Relaxed structures from a DFT study of interstitial As in HfZrO4 (P21)

They can include metastable forms and reference structures, such as a clean host or a free molecule. Learned potentials proposed many of the starting structures, and made any amorphous part.

A periodic cell (AsHf16O64Zr16, charge -2, atomic moments summing to 0.7 μB), relaxed in r2SCAN:
97
Lattice="-0.0046 0 10.5321 10.0993 0 5.2652 -0.0023 10.1551 5.266" pbc="T T T"
O 2.191 0.664 1.983
Zr 1.204 2.512 2.523
Zr 3.88 0.054 2.931
O 2.952 3.214 3.381
O 0.238 6.421 3.861
O 5.289 1.333 3.991
O 0.257 3.986 4.077
O 0.521 1.533 4.166
O 7.918 0.623 4.526
O 2.887 5.78 4.595
O 2.971 0.695 4.692
Hf 3.908 2.59 5.162
Hf 1.167 0.073 5.463
Hf 1.224 5.129 5.516
Hf 6.174 0.005 5.552
O 2.227 3.321 6.031
O 7.284 3.566 6.011
O 2.21 8.361 5.976
O 10.028 1.222 6.496
O 4.831 6.384 6.525
O 4.887 1.35 6.591
O 7.58 1.37 6.732
O 4.886 3.863 6.709
O 2.185 0.698 7.249
O 2.198 5.84 7.24
O 7.172 5.815 7.286
Zr 6.301 2.673 7.749
Zr 1.194 2.558 7.843
Zr 6.257 7.644 7.793
Zr 1.181 7.683 7.782
Zr 8.946 5.156 8.047
Zr 3.999 0.015 8.095
Zr 3.886 5.116 8.116
O 2.937 8.311 8.622
O 8.027 8.285 8.558
O 2.931 3.257 8.653
O 7.964 3.384 8.717
O 0.201 1.301 9.212
O 0.243 6.375 9.189
O 5.241 6.373 9.175
O 0.288 8.957 9.228
O 5.313 1.333 9.269
O 0.194 3.828 9.403
O 5.269 3.86 9.376
O 5.306 8.915 9.368
As 8.14 0.515 9.81
O 2.933 0.764 9.859
O 2.865 5.769 9.882
O 7.952 5.845 9.872
Hf 9.034 7.614 10.282
Hf 3.91 2.595 10.405
Hf 9.086 2.785 10.433
Hf 3.846 7.615 10.361
Hf 1.249 0.03 10.688
Hf 1.153 5.075 10.74
Hf 6.282 5.093 10.749
O 2.116 8.302 11.18
O 7.4 8.43 11.202
O 2.235 3.291 11.281
O 7.312 3.312 11.317
O 4.89 6.365 11.752
O 9.926 6.365 11.77
O 4.648 8.843 11.812
O 10.005 8.826 11.756
O 4.76 1.324 11.88
O 9.889 1.362 11.874
O 4.91 3.829 11.965
O 9.989 3.887 12.029
O 7.107 0.657 12.534
O 7.191 5.74 12.493
O 2.165 5.789 12.492
Zr 8.557 9.849 12.761
O 6.461 9.739 12.94
Zr 1.201 7.686 12.956
Zr 6.182 7.662 13.008
Zr 6.271 2.569 13.063
Zr 8.931 0.056 13.346
Zr 3.879 5.082 13.339
Zr 8.916 5.159 13.43
O 8.124 7.922 13.703
O 2.888 8.311 13.873
O 7.963 3.206 13.963
O 5.227 6.386 14.407
O 0.257 8.954 14.514
O 5.262 3.869 14.648
O 5.102 8.866 14.738
O 7.939 5.827 15.167
Hf 8.922 7.723 15.587
Hf 3.816 7.576 15.674
Hf 8.804 2.447 15.792
Hf 6.228 5.201 16
Hf 5.959 10.107 16.141
O 7.129 8.211 16.489
O 9.881 6.388 17.002
O 9.891 8.952 17.146
O 9.925 3.789 17.275
O 4.796 8.883 17.318

A periodic cell (AsHf32O128Zr32, charge -3), relaxed in r2SCAN:
193
Lattice="10.1016 -10.1551 -0.0009 -10.1016 -10.1551 0.0009 -10.097 0 -10.5312" pbc="T T T"
Hf -13.959 -15.213 -10.361
Hf -19.129 -10.103 -10.392
Hf -13.98 -10.126 -10.36
Hf -8.927 -10.11 -10.371
Hf -8.966 -5.039 -10.352
Hf -8.921 -15.172 -10.347
Hf -4.134 -10.217 -10.261
Hf -13.971 -5.075 -10.347
O -2.981 -12.168 -9.854
O -7.878 -16.975 -9.808
O -12.961 -11.93 -9.842
O -7.933 -11.943 -9.849
O -12.963 -6.899 -9.817
O -7.926 -6.874 -9.814
O -2.798 -6.83 -9.778
O -7.909 -1.818 -9.831
O -5.265 -13.986 -9.325
O -10.302 -13.918 -9.335
O -15.346 -8.868 -9.307
O -5.357 -8.856 -9.251
O -10.307 -8.845 -9.331
O -5.245 -3.795 -9.335
O -10.336 -3.75 -9.33
O -10.291 -11.391 -9.177
O -5.236 -16.506 -9.11
O -10.217 -16.421 -9.106
O -15.344 -11.402 -9.143
O -0.173 -11.376 -9.12
O -0.218 -8.76 -9.146
O -10.304 -6.314 -9.111
O -5.218 -6.341 -9.131
O -5.307 -11.462 -9.041
O -7.946 -19.569 -8.616
O -13.002 -14.518 -8.601
O -7.915 -14.464 -8.613
O -7.991 -9.471 -8.576
O -13.006 -9.439 -8.619
O -7.968 -4.367 -8.602
O -2.943 -14.62 -8.542
O -3.014 -9.507 -8.524
Zr -13.977 -12.667 -8.077
Zr -8.929 -12.644 -8.084
Zr -3.854 -7.609 -8.059
Zr -8.95 -2.506 -8.091
Zr -8.908 -17.748 -8.026
Zr -3.841 -12.712 -8.048
Zr -13.972 -7.595 -8.046
Zr -8.961 -7.597 -8.025
Zr -11.292 -10.143 -7.759
Zr -6.254 -5.082 -7.754
Zr -11.302 -15.218 -7.737
Zr -6.232 -15.221 -7.727
Zr -16.344 -10.121 -7.745
Zr -6.261 -10.12 -7.678
Zr -1.188 -10.084 -7.716
Zr -11.292 -5.079 -7.689
O -12.202 -12.066 -7.27
O -7.181 -17.058 -7.161
O -7.232 -11.965 -7.167
O -2.153 -11.954 -7.21
O -7.212 -6.928 -7.197
O -2.134 -6.926 -7.184
O -7.219 -1.81 -7.22
O -12.272 -6.963 -7.124
O -9.9 -13.976 -6.697
O -4.909 -13.934 -6.667
O -9.955 -8.888 -6.655
O -9.932 -3.791 -6.667
O -4.889 -3.809 -6.692
O -14.982 -8.856 -6.641
O -4.867 -8.862 -6.624
O 0.22 -8.862 -6.589
O -14.934 -11.417 -6.517
O -9.872 -11.42 -6.538
O 0.179 -11.381 -6.489
O -4.858 -6.341 -6.479
O -9.905 -16.488 -6.448
O -4.848 -16.462 -6.435
O -4.863 -11.397 -6.442
O -9.937 -6.347 -6.439
O -2.243 -14.389 -5.993
O -12.333 -9.57 -6.043
O -7.248 -9.386 -5.95
O 2.866 -9.418 -5.957
O -7.274 -4.39 -5.981
O -2.191 -4.378 -5.977
O -7.257 -14.492 -5.95
O -2.18 -9.4 -5.94
Hf -11.217 -12.74 -5.522
Hf -6.287 -2.558 -5.502
Hf -6.203 -17.749 -5.416
Hf -6.226 -12.667 -5.432
Hf -1.174 -12.651 -5.447
Hf -6.214 -7.591 -5.421
Hf -1.155 -7.602 -5.402
Hf -11.434 -7.736 -5.301
Hf -8.918 -15.246 -5.07
Hf -3.899 -15.122 -5.084
Hf -8.909 -10.162 -5.111
Hf -3.884 -10.122 -5.086
Hf 1.184 -10.147 -5.08
Hf -8.961 -5.103 -5.093
Hf -3.882 -5.083 -5.104
Hf -14.058 -10.204 -5.039
O 2.078 -12.033 -4.653
O -2.782 -1.827 -4.665
O -7.873 -11.943 -4.557
O -2.853 -11.917 -4.574
O -7.881 -6.853 -4.567
O -2.87 -6.906 -4.586
O 2.197 -6.897 -4.56
O -2.812 -16.718 -4.535
O -0.224 -13.964 -4.084
O -10.211 -8.95 -4.063
O -5.252 -3.807 -4.092
O -0.19 -3.835 -4.078
O -5.283 -13.906 -4.034
O -10.244 -11.514 -4.026
O 4.586 -11.485 -4.05
O -5.248 -8.853 -4.044
O -0.184 -8.873 -4.029
O 4.865 -8.837 -4.018
O -5.218 -11.379 -3.867
O -0.214 -11.398 -3.869
O -5.234 -6.335 -3.871
O -2.56 -18.95 -3.835
O -5.232 -16.456 -3.838
O -0.198 -16.532 -3.826
O -0.188 -6.347 -3.836
O -2.947 -4.456 -3.367
O -7.95 -14.564 -3.321
O 2.143 -14.534 -3.339
O -2.907 -14.403 -3.326
O -7.911 -9.466 -3.343
O 2.188 -9.479 -3.332
O -2.897 -9.431 -3.331
Zr -11.711 -10.457 -3.02
O 6.42 -10.616 -2.949
Zr -3.833 -17.68 -2.798
Zr -8.903 -12.68 -2.784
Zr 1.18 -12.661 -2.825
Zr -3.879 -12.627 -2.781
Zr -8.921 -7.64 -2.795
Zr -3.867 -7.588 -2.787
Zr 1.192 -7.604 -2.782
Zr -3.948 -2.534 -2.84
Zr -1.192 -15.164 -2.493
Zr 3.969 -10.167 -2.471
Zr -1.179 -10.114 -2.459
Zr -6.246 -5.084 -2.482
Zr -6.233 -15.183 -2.429
Zr -6.233 -10.141 -2.436
Zr -1.212 -5.002 -2.443
O -2.011 -2.286 -2.119
O -7.115 -12.063 -1.97
O 2.866 -12.013 -1.946
O -2.158 -11.937 -1.921
O -7.18 -6.935 -1.928
O -2.154 -6.91 -1.93
O 2.892 -6.892 -1.912
O -2.188 -16.927 -1.839
O -4.855 -13.936 -1.387
O 0.162 -13.874 -1.416
O -4.841 -8.866 -1.388
O 0.188 -8.851 -1.386
O -4.884 -3.811 -1.412
O 0.208 -3.812 -1.373
O -9.704 -11.463 -1.307
O 5.238 -8.84 -1.329
O -4.873 -16.461 -1.173
O 0.208 -16.331 -1.224
O -4.832 -11.401 -1.191
O 0.196 -11.363 -1.217
O -4.861 -6.341 -1.183
O 0.195 -6.329 -1.191
O 5.092 -11.472 -1.097
O -9.541 -8.587 -1.135
O 2.841 -14.513 -0.72
O -2.197 -14.436 -0.687
O -2.192 -9.395 -0.692
O 2.859 -9.406 -0.701
O 2.852 -4.346 -0.669
As 8.243 -9.792 -0.647
O -7.166 -9.512 -0.647
O -2.169 -4.433 -0.641
Hf -6.239 -12.666 -0.161
Hf -1.171 -12.64 -0.182
Hf -6.25 -7.629 -0.162
Hf -1.182 -7.579 -0.172
Hf 3.849 -7.582 -0.166
Hf -1.186 -2.433 -0.236
Hf -1.048 -17.589 -0.147
Hf 3.81 -12.756 -0.141

A periodic cell (AsHf32O128Zr32, charge -1), relaxed in r2SCAN:
193
Lattice="10.1016 -10.1551 -0.0009 -10.1016 -10.1551 0.0009 -10.097 0 -10.5312" pbc="T T T"
Hf -13.952 -15.256 -10.354
Hf -8.954 -15.148 -10.36
Hf -13.915 -10.171 -10.408
Hf -8.924 -10.121 -10.352
Hf -8.909 -5.035 -10.351
Hf -3.889 -10.153 -10.344
Hf -13.988 -5.067 -10.331
O -7.962 -2.16 -9.981
O -2.894 -11.988 -9.855
O -7.926 -16.85 -9.823
O -12.96 -11.986 -9.84
O -7.903 -11.908 -9.836
O -7.893 -6.866 -9.828
O -2.866 -6.876 -9.837
O -12.917 -6.835 -9.801
O -15.089 -8.859 -9.423
O -10.306 -13.863 -9.324
O -5.242 -13.946 -9.331
O -0.205 -11.37 -9.271
O -5.27 -8.872 -9.332
O -10.277 -8.835 -9.297
O -10.306 -3.778 -9.317
O -5.234 -3.824 -9.331
O -15.347 -11.436 -9.162
O -5.241 -16.497 -9.054
O -10.28 -16.335 -9.138
O -10.286 -11.362 -9.137
O -5.258 -11.413 -9.125
O -10.266 -6.307 -9.122
O -5.219 -6.348 -9.102
O -0.69 -8.541 -8.994
As -8.483 -20.039 -8.693
O -13.003 -14.514 -8.61
O -2.888 -14.51 -8.589
O -7.931 -14.416 -8.621
O -12.927 -9.479 -8.592
O -7.945 -9.425 -8.588
O -7.96 -4.431 -8.568
O -7.151 -18.732 -8.48
O -3.017 -9.566 -8.544
Zr -13.947 -12.696 -8.061
Zr -3.853 -12.651 -8.061
Zr -8.913 -12.63 -8.062
Zr -13.931 -7.617 -8.066
Zr -8.909 -7.571 -8.056
Zr -8.9 -2.495 -8.085
Zr -8.985 -17.612 -8.044
Zr -3.839 -7.629 -8.046
Zr -11.299 -15.167 -7.713
Zr -6.258 -15.17 -7.703
Zr -16.211 -10.23 -7.657
Zr -11.244 -10.113 -7.711
Zr -6.224 -10.116 -7.729
Zr -1.138 -10.075 -7.722
Zr -6.23 -5.071 -7.71
Zr -11.271 -5.04 -7.728
O -12.233 -11.986 -7.205
O -2.131 -12.001 -7.204
O -7.194 -11.933 -7.177
O -12.225 -6.908 -7.178
O -7.197 -6.92 -7.168
O -7.09 -2.014 -7.211
O -2.21 -6.834 -7.143
O -7.387 -16.75 -6.96
O -9.913 -13.924 -6.683
O -4.858 -13.934 -6.661
O -9.893 -3.771 -6.668
O -4.849 -3.812 -6.662
O -14.916 -8.87 -6.629
O -4.88 -8.855 -6.644
O -9.89 -8.845 -6.627
O -4.87 -16.494 -6.465
O -9.875 -11.388 -6.468
O -4.826 -11.388 -6.47
O 0.191 -11.388 -6.463
O 0.217 -8.777 -6.467
O -9.894 -6.314 -6.453
O -9.995 -16.431 -6.442
O -14.898 -11.432 -6.448
O -4.863 -6.337 -6.435
O -2.185 -14.491 -5.958
O -2.201 -9.361 -5.975
O -2.221 -4.287 -5.952
O -7.256 -14.35 -5.944
O 2.892 -9.46 -5.931
O -12.274 -9.412 -5.931
O -7.239 -9.407 -5.925
O -7.218 -4.4 -5.913
Hf -6.238 -17.764 -5.454
Hf -11.281 -12.665 -5.453
Hf -1.157 -12.676 -5.452
Hf -6.199 -12.639 -5.441
Hf -11.261 -7.595 -5.419
Hf -6.227 -7.59 -5.419
Hf -1.172 -7.576 -5.395
Hf -6.225 -2.569 -5.415
Hf -8.864 -15.266 -5.15
Hf -3.875 -15.225 -5.111
Hf -13.971 -10.131 -5.073
Hf -8.925 -10.123 -5.071
Hf -3.846 -10.123 -5.108
Hf 1.156 -10.111 -5.069
Hf -8.928 -5.066 -5.075
Hf -3.876 -5.072 -5.083
O -2.849 -17.021 -4.567
O 2.189 -11.977 -4.588
O -2.839 -11.935 -4.58
O -2.851 -1.777 -4.558
O -7.879 -11.918 -4.533
O -7.912 -6.889 -4.524
O 2.208 -6.893 -4.504
O -2.857 -6.847 -4.524
O -5.237 -13.944 -4.075
O -0.198 -13.948 -4.067
O -5.227 -8.859 -4.068
O -5.247 -3.815 -4.052
O -0.174 -3.82 -4.115
O -10.302 -8.871 -4.02
O -0.233 -8.857 -3.975
O 4.837 -8.863 -4.049
O -5.231 -16.494 -3.882
O -0.182 -16.491 -3.854
O -10.316 -11.418 -3.932
O -5.223 -11.411 -3.869
O -0.179 -11.403 -3.866
O 4.856 -11.408 -3.867
O -5.242 -6.338 -3.824
O -0.161 -6.331 -3.844
O -7.924 -14.527 -3.364
O -2.922 -19.58 -3.336
O -2.893 -14.52 -3.349
O 2.15 -14.531 -3.319
O -7.946 -9.45 -3.273
O 2.135 -9.456 -3.322
O -2.888 -9.441 -3.342
O -2.883 -4.356 -3.33
Zr -8.972 -12.754 -2.925
Zr -3.884 -17.744 -2.792
Zr -3.842 -12.68 -2.825
Zr 1.189 -12.671 -2.805
Zr -8.913 -7.591 -2.755
Zr -3.862 -7.575 -2.765
Zr 1.18 -7.6 -2.759
Zr -3.909 -2.529 -2.798
Zr -6.222 -15.248 -2.486
Zr -1.189 -15.227 -2.465
Zr -11.346 -10.148 -2.483
Zr -6.121 -10.074 -2.513
Zr -1.165 -10.116 -2.459
Zr 3.865 -10.127 -2.457
Zr -1.188 -5.085 -2.463
Zr -6.249 -5.085 -2.42
O -2.176 -17.051 -1.929
O -2.169 -11.957 -1.923
O 2.885 -11.967 -1.932
O -7.208 -6.919 -1.865
O -2.143 -6.904 -1.897
O 2.914 -6.922 -1.923
O -2.264 -1.795 -1.909
O -7.384 -11.786 -1.82
O -4.864 -13.957 -1.427
O 0.159 -13.942 -1.413
O -4.78 -8.884 -1.438
O 0.201 -8.871 -1.357
O 5.237 -8.868 -1.393
O 0.19 -3.857 -1.416
O -4.873 -3.804 -1.392
O 0.038 -1.435 -1.438
O -9.884 -8.979 -1.345
O -4.852 -16.487 -1.203
O 0.195 -16.506 -1.2
O -4.876 -11.429 -1.248
O 0.202 -11.402 -1.205
O 5.208 -11.406 -1.194
O 0.212 -6.346 -1.174
O -4.876 -6.344 -1.126
O -2.203 -14.484 -0.699
O 2.833 -14.436 -0.71
O -7.08 -9.377 -0.712
O -2.153 -9.399 -0.684
O 2.853 -9.395 -0.692
O 7.893 -9.413 -0.699
O 2.898 -4.395 -0.734
O -2.212 -4.348 -0.689
Hf -8.624 -10.583 -0.525
Hf -6.149 -12.772 -0.181
Hf -1.167 -12.664 -0.179
Hf 3.865 -12.675 -0.159
Hf 3.88 -7.601 -0.157
Hf -1.229 -2.558 -0.17
Hf -1.178 -17.786 -0.146
Hf -1.151 -7.585 -0.136
Hf -6.261 -7.609 -0.013

A periodic cell (AsHf32O128Zr32, charge +1), relaxed in r2SCAN:
193
Lattice="10.1016 -10.1551 -0.0009 -10.1016 -10.1551 0.0009 -10.097 0 -10.5312" pbc="T T T"
Hf -13.959 -15.241 -10.357
Hf -8.927 -15.188 -10.363
Hf -8.915 -10.156 -10.354
Hf -8.908 -5.086 -10.368
Hf -3.881 -10.168 -10.349
Hf -13.933 -10.132 -10.347
Hf -13.986 -5.057 -10.336
O -7.933 -1.881 -9.957
O -2.997 -12.046 -9.891
O -7.867 -16.917 -9.805
O -12.957 -11.963 -9.832
O -7.909 -11.958 -9.829
O -12.925 -6.859 -9.816
O -7.863 -6.863 -9.81
O -2.818 -6.893 -9.831
O -10.281 -3.864 -9.365
O -5.269 -13.95 -9.32
O -10.304 -13.93 -9.326
O -10.266 -8.879 -9.31
O -5.237 -8.874 -9.317
O -15.233 -8.84 -9.299
O -5.235 -3.802 -9.343
O -5.208 -16.477 -9.091
O -10.29 -16.443 -9.146
O -0.561 -11.617 -9.131
O -15.337 -11.41 -9.136
O -10.283 -11.406 -9.119
O -5.275 -11.399 -9.116
As 1.11 -10.127 -9.134
O -0.242 -8.791 -9.092
O -10.257 -6.362 -9.117
O -5.198 -6.342 -9.123
O -13.004 -14.52 -8.613
O -7.957 -14.509 -8.59
O -2.881 -14.511 -8.598
O -7.933 -9.451 -8.58
O -2.909 -9.498 -8.589
O -12.954 -9.449 -8.589
O -7.922 -4.345 -8.62
O -7.662 -19.168 -8.52
Zr -13.959 -12.682 -8.068
Zr -8.916 -12.67 -8.057
Zr -3.886 -12.668 -8.067
Zr -13.925 -7.586 -8.053
Zr -8.905 -7.607 -8.052
Zr -3.84 -7.621 -8.056
Zr -8.981 -2.503 -8.098
Zr -8.919 -17.553 -7.989
Zr -11.308 -15.189 -7.734
Zr -6.223 -15.183 -7.716
Zr -16.221 -10.133 -7.673
Zr -11.254 -10.13 -7.719
Zr -6.228 -10.136 -7.713
Zr -11.268 -5.076 -7.742
Zr -6.238 -5.068 -7.747
Zr -1.202 -10.179 -7.629
O -12.247 -11.982 -7.197
O -7.209 -11.968 -7.172
O -12.209 -6.924 -7.176
O -7.187 -6.915 -7.173
O -2.136 -6.905 -7.184
O -7.218 -1.784 -7.214
O -7.221 -16.936 -7.089
O -2.244 -11.976 -7.104
O -9.93 -13.942 -6.677
O -4.86 -13.947 -6.652
O -9.893 -8.879 -6.651
O -9.924 -3.795 -6.681
O -4.885 -3.794 -6.687
O -14.918 -8.867 -6.632
O -4.861 -8.872 -6.649
O 0.263 -8.84 -6.586
O -4.83 -16.494 -6.46
O -9.929 -16.446 -6.453
O -14.931 -11.416 -6.471
O -9.89 -11.405 -6.457
O -4.868 -11.404 -6.452
O -9.877 -6.339 -6.456
O -4.833 -6.334 -6.466
O 0.136 -11.435 -6.404
O -2.186 -14.52 -5.956
O -7.25 -14.446 -5.959
O -7.253 -4.339 -5.97
O -2.227 -4.308 -5.981
O -12.275 -9.425 -5.934
O -7.237 -9.415 -5.869
O -2.187 -9.379 -5.941
O 2.912 -9.437 -5.92
Hf -11.296 -12.679 -5.459
Hf -6.25 -2.529 -5.461
Hf -6.209 -17.763 -5.408
Hf -6.215 -12.684 -5.433
Hf -1.184 -12.718 -5.409
Hf -11.25 -7.619 -5.423
Hf -6.205 -7.586 -5.442
Hf -1.142 -7.602 -5.411
Hf -8.895 -15.248 -5.112
Hf -3.867 -15.235 -5.098
Hf -8.925 -10.183 -5.078
Hf -3.842 -10.16 -5.109
Hf -13.976 -10.144 -5.086
Hf 1.186 -10.147 -5.082
Hf -8.926 -5.064 -5.101
Hf -3.89 -5.054 -5.102
O -2.837 -17.038 -4.552
O -7.909 -11.981 -4.556
O 2.186 -11.981 -4.573
O 2.209 -6.886 -4.551
O -2.817 -6.838 -4.559
O -2.857 -1.781 -4.561
O -2.841 -11.949 -4.538
O -7.892 -6.899 -4.54
O -5.24 -13.957 -4.056
O -0.193 -13.97 -4.059
O -10.24 -8.89 -4.059
O -5.209 -8.853 -4.064
O -5.272 -3.795 -4.079
O -0.201 -3.838 -4.109
O -0.202 -8.884 -4.031
O 4.864 -8.864 -4.037
O -5.224 -16.494 -3.863
O -0.186 -16.495 -3.866
O -10.316 -11.45 -3.901
O -5.203 -11.425 -3.868
O 4.847 -11.404 -3.882
O -0.156 -6.355 -3.856
O -5.23 -6.329 -3.865
O -0.173 -11.426 -3.833
O -7.93 -14.557 -3.363
O -2.914 -19.581 -3.344
O 2.146 -14.558 -3.333
O -2.884 -14.538 -3.336
O -2.891 -9.452 -3.34
O 2.154 -9.455 -3.33
O -2.906 -4.368 -3.344
O -7.952 -9.561 -3.078
Zr -8.986 -12.823 -2.906
Zr -3.871 -17.742 -2.789
Zr -3.829 -12.707 -2.795
Zr 1.187 -12.685 -2.789
Zr -8.919 -7.553 -2.8
Zr -3.821 -7.554 -2.809
Zr 1.193 -7.62 -2.773
Zr -3.928 -2.532 -2.811
Zr -6.212 -15.237 -2.459
Zr -1.178 -15.23 -2.454
Zr -11.384 -10.19 -2.501
Zr -5.958 -10.069 -2.514
Zr -1.167 -10.143 -2.457
Zr 3.872 -10.132 -2.455
Zr -6.241 -5.07 -2.455
Zr -1.207 -5.117 -2.475
O -2.135 -17.085 -1.901
O -2.146 -11.995 -1.916
O 2.885 -11.976 -1.927
O -7.289 -11.86 -1.915
O -7.189 -6.938 -1.892
O -2.122 -6.945 -1.911
O 2.912 -6.909 -1.914
O -2.269 -1.807 -1.916
O -9.92 -8.926 -1.451
O -4.867 -13.952 -1.399
O 0.173 -13.966 -1.401
O 0.207 -8.896 -1.382
O 5.255 -8.873 -1.388
O -4.68 -8.834 -1.392
O 0.161 -3.888 -1.44
O -4.884 -3.792 -1.398
O 0.058 -1.443 -1.363
O -4.839 -16.488 -1.201
O 0.218 -16.524 -1.2
O -4.841 -11.406 -1.228
O 0.204 -11.427 -1.186
O 5.203 -11.398 -1.207
O 0.211 -6.378 -1.183
O -4.847 -6.314 -1.18
Hf -8.497 -10.41 -1.042
O -2.201 -14.494 -0.699
O 2.842 -14.468 -0.709
O -2.136 -9.45 -0.66
O 2.861 -9.405 -0.683
O 7.928 -9.436 -0.679
O -2.224 -4.391 -0.713
O 2.853 -4.313 -0.739
O -6.895 -9.396 -0.631
Hf -1.166 -17.8 -0.171
Hf -6.189 -12.713 -0.16
Hf -1.169 -12.678 -0.162
Hf 3.868 -12.676 -0.169
Hf 3.895 -7.618 -0.156
Hf -1.262 -2.599 -0.172
Hf -6.188 -7.553 -0.092
Hf -1.148 -7.626 -0.14

A periodic cell (AsHf32O128Zr32, charge +3), relaxed in r2SCAN:
193
Lattice="10.1016 -10.1551 -0.0009 -10.1016 -10.1551 0.0009 -10.097 0 -10.5312" pbc="T T T"
Hf -19.012 -10.304 -10.511
Hf -13.996 -15.231 -10.4
Hf -8.935 -10.165 -10.376
Hf -13.999 -10.149 -10.379
Hf -3.893 -10.134 -10.39
Hf -13.948 -5.1 -10.387
Hf -8.925 -5.093 -10.364
O -12.971 -11.949 -9.851
O -7.936 -1.905 -9.891
O -7.85 -16.856 -9.813
O -7.89 -11.941 -9.836
O -2.808 -11.908 -9.789
O -12.928 -6.896 -9.834
O -7.899 -6.891 -9.829
O -2.813 -6.838 -9.785
O -10.177 -13.905 -9.455
O -5.201 -13.931 -9.347
O -15.41 -8.88 -9.285
O -10.304 -8.897 -9.337
O -5.255 -8.876 -9.337
O -0.135 -8.938 -9.341
O -10.304 -3.831 -9.334
O -5.254 -3.806 -9.345
O -0.188 -11.459 -9.164
O -5.234 -11.405 -9.161
O -5.155 -16.489 -9.131
O -10.283 -16.393 -9.129
O -15.362 -11.42 -9.149
O -10.296 -11.415 -9.134
O -10.272 -6.363 -9.127
O -5.229 -6.341 -9.147
O -13.03 -14.47 -8.659
O -7.794 -14.514 -8.693
O -8.042 -19.972 -8.582
O -2.917 -14.549 -8.59
O -13.026 -9.487 -8.611
O -7.952 -9.472 -8.617
O -2.92 -9.447 -8.619
O -7.942 -4.396 -8.609
As -9.039 -18.643 -8.079
Zr -13.995 -12.666 -8.095
Zr -8.931 -12.674 -8.106
Zr -3.885 -12.662 -8.115
Zr -13.919 -7.636 -8.07
Zr -8.918 -7.631 -8.065
Zr -3.931 -7.622 -8.071
Zr -8.908 -2.561 -8.06
Zr -8.636 -16.142 -7.832
Zr -1.357 -10.357 -7.764
Zr -11.507 -15.285 -7.739
Zr -5.901 -15.16 -7.716
Zr -16.235 -10.178 -7.674
Zr -11.295 -10.168 -7.743
Zr -6.257 -10.168 -7.736
Zr -11.275 -5.098 -7.74
Zr -6.237 -5.079 -7.739
O -6.985 -17.006 -7.211
O -2.178 -12.098 -7.162
O -12.263 -12.023 -7.205
O -7.191 -12.042 -7.203
O -12.217 -6.969 -7.201
O -7.195 -6.935 -7.195
O -2.191 -6.938 -7.167
O -7.18 -1.863 -7.187
O -9.821 -14.209 -6.86
O 0.09 -9.088 -6.744
O -9.911 -8.945 -6.672
O -4.883 -8.897 -6.671
O -9.902 -3.858 -6.683
O -4.853 -3.806 -6.675
O -4.769 -13.908 -6.596
O -14.944 -8.877 -6.62
O -4.73 -16.476 -6.472
O -9.899 -11.517 -6.477
O 0.181 -11.511 -6.454
O -14.947 -11.408 -6.48
O -4.864 -11.423 -6.483
O -9.884 -6.391 -6.468
O -4.847 -6.354 -6.469
O 0.149 -6.425 -6.308
O -7.272 -14.63 -6.061
O 2.782 -9.346 -6.055
O -2.228 -9.468 -5.988
O -12.293 -9.447 -5.961
O -7.253 -9.449 -5.963
O -7.232 -4.363 -5.966
O -2.208 -4.337 -5.972
O -2.149 -14.566 -5.938
Hf -6.185 -17.746 -5.421
Hf -1.158 -12.758 -5.4
Hf -11.325 -12.697 -5.437
Hf -6.232 -12.694 -5.435
Hf -1.242 -7.683 -5.395
Hf -11.26 -7.64 -5.44
Hf -6.226 -7.636 -5.445
Hf -6.212 -2.573 -5.446
Hf -3.827 -15.228 -5.052
Hf -8.941 -10.186 -5.109
Hf -3.907 -10.172 -5.092
Hf 1.194 -10.234 -5.084
Hf -13.97 -10.146 -5.077
Hf -8.916 -5.112 -5.111
Hf -3.898 -5.086 -5.081
Hf -8.927 -15.244 -4.942
O -7.917 -12.001 -4.582
O -2.856 -11.968 -4.569
O 2.221 -11.974 -4.574
O -7.888 -6.908 -4.559
O -2.839 -1.792 -4.569
O -2.815 -17.036 -4.531
O -2.838 -6.866 -4.545
O 2.234 -6.876 -4.55
O -5.271 -13.972 -4.064
O -0.174 -14 -4.084
O -10.298 -8.906 -4.07
O -5.255 -8.89 -4.051
O -0.174 -8.921 -4.12
O 4.843 -8.886 -4.061
O -5.243 -3.82 -4.064
O -0.207 -3.808 -4.098
O -5.21 -16.51 -3.875
O -0.168 -16.531 -3.867
O -0.168 -11.459 -3.853
O -10.303 -11.432 -3.878
O -5.265 -11.425 -3.88
O 4.879 -11.432 -3.878
O -5.22 -6.357 -3.865
O -0.157 -6.371 -3.793
O 2.173 -14.54 -3.364
O 2.166 -9.483 -3.375
O -2.887 -9.437 -3.364
O -2.884 -4.365 -3.354
O -2.908 -19.607 -3.333
O -7.928 -14.502 -3.331
O -2.896 -14.508 -3.329
O -7.957 -9.487 -3.342
Zr -3.873 -17.774 -2.793
Zr -8.936 -12.682 -2.813
Zr -3.885 -12.672 -2.809
Zr 1.209 -12.703 -2.807
Zr 1.2 -7.657 -2.784
Zr -8.911 -7.642 -2.815
Zr -3.878 -7.624 -2.776
Zr -3.871 -2.538 -2.792
Zr -1.202 -15.255 -2.512
Zr -6.218 -15.241 -2.467
Zr -11.304 -10.153 -2.483
Zr -1.197 -10.18 -2.475
Zr -6.236 -10.138 -2.463
Zr 3.875 -10.148 -2.477
Zr -6.219 -5.075 -2.489
Zr -1.197 -5.099 -2.459
O -2.168 -17.075 -1.894
O -2.174 -11.988 -1.937
O 2.9 -11.959 -1.933
O -7.257 -11.939 -1.908
O -7.234 -6.893 -1.9
O -2.18 -6.904 -1.907
O 2.901 -6.921 -1.936
O -2.186 -1.822 -1.905
O 0.146 -13.978 -1.501
O -4.867 -13.967 -1.413
O -9.928 -8.915 -1.408
O -4.887 -8.879 -1.378
O 0.164 -8.916 -1.427
O 5.237 -8.89 -1.397
O -4.857 -3.81 -1.406
O 0.178 -3.829 -1.425
O -9.944 -11.472 -1.254
O -4.853 -16.509 -1.213
O 0.184 -16.521 -1.224
O 0.192 -11.452 -1.198
O -4.873 -11.422 -1.222
O 5.254 -11.42 -1.211
O 0.199 -6.373 -1.183
O -4.876 -6.345 -1.195
O 2.84 -14.405 -0.78
O -2.196 -14.513 -0.706
O -7.275 -9.386 -0.659
O -2.221 -9.429 -0.714
O 2.835 -9.405 -0.723
O 7.914 -9.39 -0.673
O 2.861 -4.367 -0.718
O -2.194 -4.342 -0.695
Hf -1.189 -17.748 -0.183
Hf -6.228 -12.723 -0.189
Hf -1.199 -12.698 -0.185
Hf 3.876 -12.665 -0.197
Hf -1.162 -7.637 -0.173
Hf 3.856 -7.619 -0.176
Hf -1.181 -2.575 -0.174
Hf 1.157 -15.161 -0.053
Hf -6.253 -7.576 -0.141
